Relaxed point defects in SnBr4 (P21/c)

Each is one defect in a periodic cell, named by the atoms that it adds and removes. Nearby atoms may have rearranged, and its site needn't be the most stable one. Unless it was free, the lattice is the bulk crystal's, which may come from another functional.

Se in place of one Br atom (Br47SeSn12, charge -1), relaxed in r2SCAN+rVV10:
60
Lattice="-10.201 0 -0.1453 2.269 0 -10.0616 0 -20.6599 0" pbc="T T T"
Br -6.123 -17.89 -9.596
Br -1.001 -19.895 -9.541
Br -1.232 -13.184 -9.506
Br -6.134 -10.972 -9.547
Br -1.074 -6.241 -9.523
Br -6.182 -4.04 -9.517
Sn -5.587 -20.172 -8.901
Sn -5.657 -6.348 -8.877
Sn -5.736 -13.303 -8.808
Br -2.7 -9.793 -8.282
Br -7.735 -7.507 -8.257
Br -2.67 -2.952 -8.29
Br -7.665 -0.711 -8.33
Br -7.886 -14.27 -8.118
Br -2.165 -16.77 -7.825
Br 1.217 -17.912 -7.087
Br -4.087 -20.205 -6.963
Br 0.931 -10.878 -7.008
Br 0.925 -4.08 -6.967
Br -4.172 -13.274 -6.919
Br -4.136 -6.366 -6.943
Sn -1.159 -9.767 -6.364
Sn -1.14 -2.877 -6.365
Br -5.487 -16.721 -5.879
Sn -0.561 -16.665 -5.789
Br -5.757 -9.781 -5.764
Br -0.646 -7.434 -5.761
Br -0.588 -0.57 -5.782
Br -0.772 -14.142 -5.7
Br -5.737 -2.828 -5.729
Br -7.307 -20.089 -4.531
Br -2.199 -10.895 -4.456
Br -7.313 -6.32 -4.478
Br -2.193 -4.042 -4.472
Br -2.135 -17.993 -4.355
Br -7.444 -13.257 -4.301
Sn -7.023 -17.634 -4.164
Sn -6.802 -10.935 -3.851
Sn -6.788 -3.998 -3.851
Se -9.082 -16.317 -3.774
Br -3.848 -14.331 -3.267
Br -8.842 -9.662 -3.268
Br -3.825 -7.415 -3.27
Br -8.871 -2.864 -3.218
Br -3.822 -0.484 -3.245
Br -5.573 -17.62 -2.118
Br -0.104 -20.173 -1.964
Br -0.224 -6.273 -1.954
Br -5.251 -10.844 -1.932
Br -5.249 -4.002 -1.932
Br -0.338 -13.037 -1.83
Sn -2.373 -14.33 -1.303
Sn -2.303 -7.435 -1.337
Sn -2.274 -0.481 -1.334
Br -1.709 -16.599 -0.699
Br -1.769 -9.739 -0.691
Br -6.885 -7.538 -0.693
Br -1.836 -2.831 -0.691
Br -6.775 -0.689 -0.712
Br -7.046 -14.598 -0.593

Se in place of one Br atom (Br47SeSn12, charge +1), loosely relaxed in r2SCAN+rVV10:
60
Lattice="-10.201 0 -0.1453 2.269 0 -10.0616 0 -20.6599 0" pbc="T T T"
Br -0.949 -20.053 -9.617
Br -6.22 -17.699 -9.617
Br -6.254 -10.919 -9.555
Br -1.113 -13.124 -9.548
Br -1.15 -6.258 -9.501
Br -6.185 -4.004 -9.48
Sn -5.408 -19.956 -9.1
Sn -5.684 -13.23 -8.941
Sn -5.726 -6.35 -8.877
Br -7.396 -0.584 -8.358
Br -7.767 -14.386 -8.325
Br -2.753 -9.8 -8.303
Br -2.834 -16.799 -8.165
Br -7.822 -7.457 -8.226
Br -3.458 -1.647 -7.444
Se -3.578 -19.945 -7.328
Br 0.824 -17.959 -7.001
Br -4.155 -13.238 -7.011
Br 0.883 -10.933 -7.023
Br -4.167 -6.3 -6.966
Br 0.967 -4.192 -6.975
Sn -1.219 -9.836 -6.381
Sn -1.186 -16.71 -6.307
Br -5.771 -16.483 -5.775
Br -0.608 -14.389 -5.811
Br -5.783 -9.722 -5.774
Br -0.227 -0.518 -5.778
Br -0.734 -7.501 -5.745
Br -5.869 -2.947 -5.615
Sn -0.208 -2.894 -5.289
Br -6.987 -20.079 -4.686
Br -7.362 -13.214 -4.514
Br -2.233 -11.016 -4.488
Br -2.201 -4.065 -4.533
Br -2.197 -17.834 -4.379
Br -7.492 -6.512 -4.345
Sn -6.711 -17.758 -3.905
Sn -6.829 -10.904 -3.891
Sn -6.72 -4.286 -3.782
Br -3.632 -0.613 -3.394
Br -8.879 -16.771 -3.288
Br -3.827 -14.309 -3.295
Br -8.935 -9.766 -3.286
Br -3.878 -7.372 -3.29
Br -8.951 -2.94 -3.2
Br -0.068 -20.165 -2.043
Br -0.216 -13.259 -1.988
Br -5.314 -10.832 -1.955
Br -5.225 -17.719 -1.946
Br -0.281 -6.292 -1.903
Br -5.373 -4.011 -1.78
Sn -2.18 -0.585 -1.409
Sn -2.331 -14.337 -1.343
Sn -2.384 -7.445 -1.328
Br -6.808 -0.523 -1.002
Br -6.885 -14.387 -0.762
Br -1.832 -9.75 -0.727
Br -6.986 -7.585 -0.675
Br -1.786 -2.919 -0.715
Br -1.86 -16.641 -0.618

Se in place of one Br atom (Br47SeSn12, charge +3), loosely relaxed in r2SCAN+rVV10:
60
Lattice="-10.201 0 -0.1453 2.269 0 -10.0616 0 -20.6599 0" pbc="T T T"
Br -6.07 -17.529 -9.654
Br -0.91 -19.662 -9.553
Br -6.27 -10.824 -9.595
Br -6.206 -3.937 -9.555
Br -1.171 -13.342 -9.493
Br -1.208 -6.341 -9.543
Sn -5.352 -19.796 -9.164
Sn -5.694 -13.138 -8.999
Sn -5.725 -6.284 -8.949
Br -7.755 -14.341 -8.364
Br -2.824 -9.848 -8.348
Br -7.806 -7.437 -8.315
Br -2.645 -16.827 -8.16
Br -7.21 -0.372 -8.153
Se -3.249 -19.737 -7.487
Br -3.477 -1.357 -7.166
Br -4.146 -13.269 -7.086
Br 1.028 -17.826 -6.969
Br 0.784 -11.062 -7.041
Br -4.178 -6.229 -7.028
Br 0.765 -4.433 -6.916
Sn -1.298 -9.894 -6.418
Sn -1.024 -16.708 -6.222
Br -5.836 -9.802 -5.872
Br -5.651 -16.55 -5.816
Br -0.743 -7.591 -5.768
Br -6.138 -2.949 -5.764
Br -0.037 -0.631 -5.758
Br -0.643 -14.38 -5.64
Sn -0.189 -3 -5.212
Br -6.946 -20.052 -4.555
Br -7.329 -13.302 -4.591
Br -2.14 -18.05 -4.479
Br -2.329 -11.069 -4.514
Br -7.449 -6.624 -4.497
Br -2.299 -3.862 -4.358
Sn -6.846 -10.977 -3.955
Sn -6.657 -17.697 -3.89
Sn -6.709 -4.409 -3.894
Br -8.842 -16.738 -3.295
Br -3.807 -14.316 -3.322
Br -8.964 -9.86 -3.346
Br -3.899 -7.474 -3.348
Br -3.79 -0.52 -3.215
Br -8.95 -3.158 -3.147
Br -5.335 -10.875 -2.018
Br -0.328 -6.384 -1.965
Br -0.129 -20.454 -1.86
Br -5.161 -17.598 -1.941
Br -0.266 -13.083 -1.937
Br -5.318 -4.043 -1.944
Sn -2.308 -14.341 -1.371
Sn -2.43 -7.523 -1.368
Sn -2.362 -0.622 -1.234
Br -6.923 -14.281 -0.853
Br -6.689 -0.5 -0.913
Br -1.637 -16.654 -0.831
Br -6.983 -7.499 -0.765
Br -1.904 -9.828 -0.703
Br -2.31 -2.832 -0.191

Se in place of one Br atom (Br47SeSn12, atomic moments summing to 0.6 μB), relaxed in r2SCAN+rVV10:
60
Lattice="-10.201 0 -0.1453 2.269 0 -10.0616 0 -20.6599 0" pbc="T T T"
Br -1.001 -19.959 -9.525
Br -6.192 -17.833 -9.454
Br -1.051 -13.145 -9.512
Br -6.155 -10.901 -9.532
Br -1.057 -6.253 -9.531
Br -6.193 -4.008 -9.486
Sn -5.574 -20.154 -8.858
Sn -5.642 -13.216 -8.889
Sn -5.639 -6.324 -8.892
Br -7.718 -0.638 -8.354
Br -2.667 -16.671 -8.298
Br -2.664 -9.786 -8.299
Br -7.704 -7.496 -8.253
Br -7.726 -14.352 -8.25
Br -2.72 -2.68 -8.218
Se -3.907 -20.239 -6.989
Br 0.945 -17.828 -6.959
Br -4.104 -13.222 -6.968
Br 0.949 -10.924 -6.997
Br -4.078 -6.318 -6.992
Br 0.869 -4.091 -6.986
Sn -1.147 -16.684 -6.365
Sn -1.135 -9.779 -6.371
Sn -1.146 -2.85 -6.318
Br -5.713 -16.546 -5.725
Br -0.608 -14.376 -5.713
Br -5.714 -9.707 -5.74
Br -0.615 -7.466 -5.734
Br -5.809 -2.824 -5.714
Br -0.511 -0.569 -5.682
Br -7.199 -20.061 -4.57
Br -2.231 -17.87 -4.504
Br -7.323 -13.179 -4.481
Br -2.166 -10.981 -4.498
Br -7.314 -6.34 -4.473
Br -2.225 -4.054 -4.472
Sn -6.767 -10.871 -3.853
Sn -6.744 -17.752 -3.841
Sn -6.812 -4.023 -3.823
Br -3.802 -14.298 -3.26
Br -3.799 -7.438 -3.278
Br -8.853 -16.642 -3.209
Br -8.842 -9.703 -3.237
Br -8.904 -2.892 -3.198
Br -3.781 -0.553 -3.244
Br -0.16 -20.085 -1.993
Br -0.191 -13.161 -1.955
Br -0.197 -6.294 -1.967
Br -5.225 -17.745 -1.911
Br -5.238 -10.868 -1.928
Br -5.275 -3.992 -1.905
Sn -2.272 -14.319 -1.335
Sn -2.279 -7.442 -1.344
Sn -2.245 -0.543 -1.319
Br -6.9 -0.602 -0.793
Br -1.731 -16.63 -0.71
Br -6.88 -14.408 -0.707
Br -1.746 -9.751 -0.7
Br -6.881 -7.503 -0.724
Br -1.789 -2.863 -0.641

Se in place of one Br atom (Br47SeSn12, charge +2, atomic moments summing to 0.7 μB), loosely relaxed in r2SCAN+rVV10:
60
Lattice="-10.201 0 -0.1453 2.269 0 -10.0616 0 -20.6599 0" pbc="T T T"
Br -0.902 -19.926 -9.56
Br -6.242 -17.573 -9.62
Br -1.105 -13.099 -9.564
Br -6.254 -10.91 -9.578
Br -1.161 -6.267 -9.509
Br -6.135 -3.996 -9.495
Sn -5.517 -19.855 -9.24
Sn -5.681 -13.213 -8.978
Sn -5.697 -6.354 -8.866
Br -7.761 -14.395 -8.376
Br -2.759 -9.827 -8.3
Br -7.331 -0.557 -8.309
Br -2.794 -16.987 -8.184
Br -7.812 -7.423 -8.217
Se -3.537 -19.798 -7.415
Br -3.523 -1.46 -7.363
Br -4.146 -13.303 -7.051
Br 0.867 -17.982 -6.952
Br 0.875 -10.969 -7.021
Br -4.159 -6.282 -6.942
Br 0.949 -4.348 -6.913
Sn -1.222 -9.862 -6.38
Sn -1.138 -16.739 -6.266
Br -0.654 -14.402 -5.857
Br -5.77 -16.399 -5.797
Br -5.753 -9.762 -5.811
Br -0.119 -0.604 -5.765
Br -0.725 -7.527 -5.746
Br -5.979 -2.975 -5.666
Sn -0.146 -2.984 -5.237
Br -6.819 -20.02 -4.769
Br -7.379 -13.209 -4.529
Br -2.238 -11.041 -4.491
Br -2.244 -3.956 -4.49
Br -2.265 -17.922 -4.436
Br -7.475 -6.602 -4.338
Sn -6.694 -17.686 -3.934
Sn -6.821 -10.898 -3.914
Sn -6.693 -4.384 -3.805
Br -8.918 -16.858 -3.296
Br -3.814 -14.296 -3.322
Br -8.907 -9.716 -3.326
Br -3.864 -7.382 -3.307
Br -3.719 -0.581 -3.282
Br -8.914 -3.037 -3.154
Br -0.112 -20.223 -1.986
Br -5.226 -17.649 -1.964
Br -0.184 -13.264 -2.036
Br -5.316 -10.832 -1.973
Br -0.289 -6.275 -1.899
Br -5.327 -4.007 -1.837
Sn -2.316 -14.277 -1.369
Sn -2.385 -7.457 -1.334
Sn -2.232 -0.626 -1.332
Br -6.731 -0.428 -1.016
Br -6.867 -14.385 -0.786
Br -1.877 -16.61 -0.664
Br -1.834 -9.75 -0.712
Br -6.958 -7.57 -0.671
Br -1.874 -2.92 -0.552
